Relaxed crystal structures

Cs2ZnF4 (I4/mmm), relaxed in r2SCAN:
{"group": "I4/mmm", "cell": {"a": 4.267, "c": 14.498}, "sites": [["Zn", "2a", 0, 0, 0], ["Cs", "4e", 0, 0, 0.3526], ["F", "4c", 0, 0.5, 0], ["F", "4e", 0, 0, 0.1359]]}

BaSrZnF6 (I4mm), relaxed in r2SCAN:
{"group": "I4mm", "cell": {"a": 4.055, "c": 15.756}, "sites": [["Zn", "2a", 0, 0, 0], ["Ba", "2a", 0, 0, 0.6507], ["Sr", "2a", 0, 0, 0.3418], ["F", "4b", 0, 0.5, 0.0027], ["F", "4b", 0, 0.5, 0.2558], ["F", "2a", 0, 0, 0.1253], ["F", "2a", 0, 0, 0.8778]]}
